Tetragonal La3Fe2O3P2 from first principles

La3Fe2O3P2 was built from La3Fe2N3P2 (I4/mmm; itself a constructed crystal) by replacing N by O.

Method
VASP relaxed the cell in r2SCAN, with PBE PAW potentials (O, P, Fe, La), a 520 eV cutoff, Gaussian smearing of 0.1 eV. A copy was also relaxed with PBEsol (Quantum ESPRESSO), the machine-learned potential PET-MAD-S 1.6 and BEEF-vdW (VASP).

Computing times, on virtual CPUs of a shared Intel Xeon server
Method | k-points | One run
r2SCAN (VASP) | 9×9×9 | not given
PBEsol (Quantum ESPRESSO) | 9×9×9 | 4.2 min on 8 CPUs
BEEF-vdW (VASP) | 9×9×9 | not given
LAK (VASP) | 9×9×9 | not given
PET-MAD-S 1.6 | n/a | under 1 s on 1 CPU
PBEsol+DMFT (w2dynamics) | 10×10×10 | not given
One run is the wall time to compute the 10-atom cell from scratch, at fixed geometry with those k-points, plus any analysis of its bands, orbitals and charges, which differs between methods. DMFT's k-points and times are for primitive cells, which can have fewer atoms, and one run covers its bands and all the iterations of its loop.

The properties listed below are for a state with no moment on Fe. The formation energy's elemental references include orthorhombic P. BEEF-vdW is a GGA with nonlocal correlation for dispersion forces, fitted with surface chemistry in mind. The density of states is a broadened average over interpolated bands, and can be 20% or more from the value at the Fermi level itself.

Structure
The crystal is tetragonal (I4/mmm). Its primitive cell in extended XYZ format, in Å:
10
Lattice="0 -3.7732 0 -3.7732 0 0 1.8866 -1.8866 -10.5739" pbc="T T T"
O -1.887 -1.887 0
O -1.887 -1.887 -8.182
O 0 -3.773 -2.392
P -1.887 -1.887 -6.326
P 0 -3.773 -4.248
Fe -1.887 -3.773 -5.287
Fe 0 -1.887 -5.287
La 0 0 0
La -1.887 -1.887 -2.731
La 0 -3.773 -7.842

Properties
Property | r2SCAN | PBEsol | PET-MAD-S 1.6 | BEEF-vdW
Formation energy (eV/atom) | −1.976 | −2.002 | n/a | −1.900
Volume per atom (Å³) | 15.05 | 14.72 | 15.12 | 15.48
Bulk modulus (GPa) | n/a | n/a | 121 | n/a
Density of states at E_F (states/eV per atom) | 0.36 | 0.37 | n/a | 0.47

It has no band gap in r2SCAN, and the states at the Fermi level are mainly La d, Fe d and La f. Dynamical mean-field theory (PBEsol+DMFT in w2dynamics; U = 7.2 eV and J = 0.82 eV on Fe d; a static U of 8 eV on O p and 2 eV on P p; no 4f states) describes the paramagnet at 600 K. Such results depend on U and J, and some true Mott insulators stay metals. The paramagnet is a Fermi liquid. It has a mass enhancement of 1.3 and no large unscreened d moment.

Stability
At 0 K, PET-MAD-S 1.6 finds no imaginary vibration in a supercell of 40 atoms.